Relaxed structures: Fm-3m Na2Se(110) on I-42d CuInS2(110)

4 cells of Na2Se(110) on 3 of CuInS2(110), with [001] along [1-11]; the film is strained by +0.9% and −0.1% in the plane and −0.3% along its normal. The learned potential PET-MAD placed the film on the substrate, for up to three pairs of terminations. DFT then relaxed up to 6 Å on each side of the interface, with the rest of the substrate held and the rest of the film rigid, and the same atoms of each slab alone.

The interface (36 Cu, 36 In, 64 Na, 72 S and 32 Se atoms), relaxed in r2SCAN+rVV10:
240
Lattice="6.7768 0 0 -0.1764 19.1043 0 0 0 53.76" pbc="T T F"
S 1.046 3.769 6.718
S 5.505 10.137 6.718
S 3.187 16.505 6.718
S 5.702 0.843 6.842
S 3.384 7.211 6.842
S 1.066 13.579 6.842
Cu 5.923 2.984 7.518
In 1.35 5.997 7.45
Cu 3.605 9.352 7.518
In 5.809 12.365 7.45
Cu 1.288 15.72 7.518
In 3.491 18.733 7.45
Cu 2.058 3.312 8.7
Cu 6.517 9.68 8.7
Cu 4.199 16.048 8.7
S 4.342 3.916 8.787
S 2.024 10.284 8.787
S 6.483 16.652 8.787
In 0.067 0.03 8.867
In 4.526 6.399 8.867
In 2.209 12.767 8.867
S 2.329 0.976 9.007
S 0.012 7.344 9.007
S 4.471 13.712 9.007
S 1.138 4.064 10.693
S 5.597 10.432 10.693
S 3.279 16.8 10.693
Cu 3.407 -0.001 10.802
In 5.593 3.179 10.802
Cu 1.089 6.367 10.802
In 3.276 9.547 10.802
Cu 5.548 12.735 10.802
In 0.958 15.915 10.802
S 5.591 0.704 10.927
S 3.273 7.072 10.927
S 0.955 13.44 10.927
S 2.187 0.704 12.639
S 6.646 7.072 12.639
S 4.328 13.44 12.639
Cu 0 0 12.752
In 2.229 3.184 12.752
Cu 4.459 6.368 12.752
In -0.088 9.552 12.752
Cu 2.141 12.736 12.752
In 4.371 15.92 12.752
S 4.546 4.072 12.864
S 2.228 10.441 12.864
S -0.09 16.809 12.864
S 5.705 0.888 14.582
S 3.387 7.256 14.582
S 1.069 13.625 14.582
In 3.388 0 14.695
Cu 5.618 3.184 14.695
In 1.071 6.368 14.695
Cu 3.3 9.552 14.695
In 5.53 12.736 14.695
Cu 0.983 15.92 14.695
S 1.028 3.888 14.808
S 5.487 10.256 14.808
S 3.169 16.624 14.808
S 4.416 3.888 16.526
S 2.099 10.256 16.526
S 6.558 16.624 16.526
In 0 0 16.639
Cu 2.229 3.184 16.639
In 4.459 6.368 16.639
Cu -0.088 9.552 16.639
In 2.141 12.736 16.639
Cu 4.371 15.92 16.639
S 2.316 0.888 16.751
S -0.001 7.256 16.751
S 4.458 13.625 16.751
S 1.157 4.072 18.469
S 5.617 10.441 18.469
S 3.299 16.809 18.469
Cu 3.388 0 18.582
In 5.618 3.184 18.582
Cu 1.071 6.368 18.582
In 3.3 9.552 18.582
Cu 5.53 12.736 18.582
In 0.983 15.92 18.582
S 5.575 0.704 18.695
S 3.257 7.072 18.695
S 0.94 13.44 18.695
S 2.187 0.704 20.413
S 6.646 7.072 20.413
S 4.328 13.44 20.413
Cu 0 0 20.526
In 2.229 3.184 20.526
Cu 4.459 6.368 20.526
In -0.088 9.552 20.526
Cu 2.141 12.736 20.526
In 4.371 15.92 20.526
S 4.546 4.072 20.638
S 2.228 10.441 20.638
S -0.09 16.809 20.638
S 5.705 0.888 22.356
S 3.387 7.256 22.356
S 1.069 13.625 22.356
In 3.388 0 22.469
Cu 5.618 3.184 22.469
In 1.071 6.368 22.469
Cu 3.3 9.552 22.469
In 5.53 12.736 22.469
Cu 0.983 15.92 22.469
S 1.028 3.888 22.582
S 5.487 10.256 22.582
S 3.169 16.624 22.582
S 2.065 10.331 24.205
S 4.425 3.854 24.293
S 6.531 16.604 24.307
In 4.386 6.311 24.426
Cu -0.086 9.529 24.433
Cu 4.354 15.879 24.395
In -0.159 19.081 24.378
S 2.287 0.961 24.456
Cu 2.192 3.281 24.496
In 2.127 12.824 24.496
S 4.496 13.613 24.549
S -0.062 7.212 24.552
In 3.455 9.529 26.097
S 5.604 10.686 26.15
S 3.192 16.76 26.151
Cu 3.2 19.025 26.159
In 5.707 3.244 26.335
S 5.522 0.751 26.386
S 1.23 4.137 26.422
S 3.127 7.09 26.418
Cu 5.633 13.031 26.456
In 0.842 15.968 26.458
Cu 0.882 6.462 26.665
S 1.102 13.491 26.69
In 0.328 9.067 27.214
Cu 0.129 18.912 27.638
S 2.351 0.508 28.085
S 2.24 10.339 28.064
In 2.464 2.92 28.284
S 4.596 4.195 28.3
In 4.093 15.986 28.318
Cu 2.534 12.591 28.431
S 4.607 13.581 28.397
Cu 4.061 6.591 28.47
S 6.295 7.182 28.46
S 6.451 16.883 28.497
Na 0.318 14.217 30.035
Na 4.368 0.147 30.08
Na 0.616 5.28 30.247
Na 4.091 9.735 30.248
Na 1.127 0.011 30.518
Se 2.788 7.201 30.499
Na 0.941 9.451 30.531
Se 2.78 16.719 30.476
Se 2.152 12.069 30.827
Se 2.155 2.803 30.855
Na 4.081 4.82 30.892
Na 3.844 14.172 30.969
Se 5.992 0.058 32.763
Se 5.893 9.589 32.84
Na 0.802 16.652 32.805
Na 4.201 2.401 32.91
Na 0.913 7.195 32.883
Na 4.286 7.279 32.921
Na 4.104 11.871 32.942
Se 5.826 14.394 32.944
Na 4.257 16.799 32.934
Se 5.917 4.878 32.971
Na 0.609 12.022 33.048
Na 0.645 2.506 33.092
Na 0.889 0.049 35.293
Na 4.278 0.049 35.293
Se 2.562 2.437 35.293
Na 0.845 4.825 35.293
Na 4.234 4.825 35.293
Se 2.518 7.213 35.293
Na 0.801 9.601 35.293
Na 4.19 9.601 35.293
Se 2.473 11.989 35.293
Na 0.757 14.377 35.293
Na 4.146 14.377 35.293
Se 2.429 16.765 35.293
Se 5.972 0.049 37.669
Na 0.867 2.437 37.669
Na 4.256 2.437 37.669
Se 5.928 4.825 37.669
Na 0.823 7.213 37.669
Na 4.212 7.213 37.669
Se 5.884 9.601 37.669
Na 0.779 11.989 37.669
Na 4.168 11.989 37.669
Se 5.84 14.377 37.669
Na 0.735 16.765 37.669
Na 4.124 16.765 37.669
Na 0.889 0.049 40.044
Na 4.278 0.049 40.044
Se 2.562 2.437 40.044
Na 0.845 4.825 40.044
Na 4.234 4.825 40.044
Se 2.518 7.213 40.044
Na 0.801 9.601 40.044
Na 4.19 9.601 40.044
Se 2.473 11.989 40.044
Na 0.757 14.377 40.044
Na 4.146 14.377 40.044
Se 2.429 16.765 40.044
Se 5.972 0.049 42.419
Na 0.867 2.437 42.419
Na 4.256 2.437 42.419
Se 5.928 4.825 42.419
Na 0.823 7.213 42.419
Na 4.212 7.213 42.419
Se 5.884 9.601 42.419
Na 0.779 11.989 42.419
Na 4.168 11.989 42.419
Se 5.84 14.377 42.419
Na 0.735 16.765 42.419
Na 4.124 16.765 42.419
Na 0.88 0.044 44.775
Na 4.278 0.053 44.772
Na 0.836 4.82 44.775
Na 4.234 4.829 44.772
Na 0.792 9.596 44.775
Na 4.189 9.605 44.772
Na 0.748 14.372 44.775
Na 4.145 14.381 44.772
Se 2.559 2.437 44.857
Se 2.514 7.213 44.857
Se 2.47 11.989 44.857
Se 2.426 16.765 44.857
Se 5.968 0.051 47.088
Na 0.701 2.448 47.088
Na 4.404 2.43 47.092
Se 5.924 4.827 47.088
Na 0.657 7.224 47.088
Na 4.36 7.206 47.092
Se 5.88 9.603 47.088
Na 0.613 12.001 47.088
Na 4.315 11.982 47.092
Se 5.836 14.379 47.088
Na 0.569 16.776 47.088
Na 4.271 16.758 47.092

The strained slab of Fm-3m Na2Se(110) alone (64 Na and 32 Se atoms), relaxed in r2SCAN+rVV10:
96
Lattice="6.7768 0 0 -0.1764 19.1043 0 0 0 30.24" pbc="T T F"
Na 1.039 0.044 6.884
Na 4.114 0.063 6.888
Se 2.559 2.441 6.889
Na 0.995 4.82 6.884
Na 4.069 4.839 6.888
Se 2.515 7.217 6.889
Na 0.951 9.596 6.884
Na 4.025 9.615 6.888
Se 2.471 11.993 6.889
Na 0.907 14.372 6.884
Na 3.981 14.391 6.888
Se 2.427 16.769 6.889
Se 5.972 0.052 9.121
Se 5.928 4.828 9.121
Se 5.884 9.604 9.121
Se 5.84 14.38 9.121
Na 0.869 2.443 9.203
Na 4.25 2.434 9.201
Na 0.825 7.219 9.203
Na 4.206 7.21 9.201
Na 0.781 11.996 9.203
Na 4.162 11.986 9.201
Na 0.737 16.772 9.203
Na 4.118 16.763 9.201
Na 0.892 0.051 11.557
Na 4.28 0.051 11.557
Se 2.564 2.439 11.557
Na 0.848 4.827 11.557
Na 4.236 4.827 11.557
Se 2.52 7.215 11.557
Na 0.804 9.603 11.557
Na 4.192 9.603 11.557
Se 2.476 11.991 11.557
Na 0.76 14.379 11.557
Na 4.148 14.379 11.557
Se 2.432 16.767 11.557
Se 5.975 0.051 13.932
Na 0.87 2.439 13.932
Na 4.258 2.439 13.932
Se 5.93 4.827 13.932
Na 0.826 7.215 13.932
Na 4.214 7.215 13.932
Se 5.886 9.603 13.932
Na 0.782 11.991 13.932
Na 4.17 11.991 13.932
Se 5.842 14.379 13.932
Na 0.738 16.767 13.932
Na 4.126 16.767 13.932
Na 0.892 0.051 16.308
Na 4.28 0.051 16.308
Se 2.564 2.439 16.308
Na 0.848 4.827 16.308
Na 4.236 4.827 16.308
Se 2.52 7.215 16.308
Na 0.804 9.603 16.308
Na 4.192 9.603 16.308
Se 2.476 11.991 16.308
Na 0.76 14.379 16.308
Na 4.148 14.379 16.308
Se 2.432 16.767 16.308
Se 5.975 0.051 18.683
Na 0.87 2.439 18.683
Na 4.258 2.439 18.683
Se 5.93 4.827 18.683
Na 0.826 7.215 18.683
Na 4.214 7.215 18.683
Se 5.886 9.603 18.683
Na 0.782 11.991 18.683
Na 4.17 11.991 18.683
Se 5.842 14.379 18.683
Na 0.738 16.767 18.683
Na 4.126 16.767 18.683
Na 0.882 0.046 21.039
Na 4.28 0.055 21.036
Na 0.838 4.822 21.039
Na 4.236 4.831 21.036
Na 0.794 9.599 21.039
Na 4.192 9.607 21.036
Na 0.75 14.374 21.039
Na 4.148 14.383 21.036
Se 2.561 2.439 21.12
Se 2.517 7.215 21.12
Se 2.473 11.992 21.12
Se 2.429 16.768 21.12
Se 5.97 0.053 23.351
Na 4.406 2.432 23.356
Na 0.703 2.451 23.352
Se 5.926 4.829 23.351
Na 0.659 7.227 23.352
Na 4.362 7.208 23.356
Se 5.882 9.605 23.351
Na 0.615 12.003 23.352
Na 4.318 11.984 23.356
Se 5.838 14.381 23.351
Na 0.571 16.779 23.352
Na 4.274 16.76 23.356
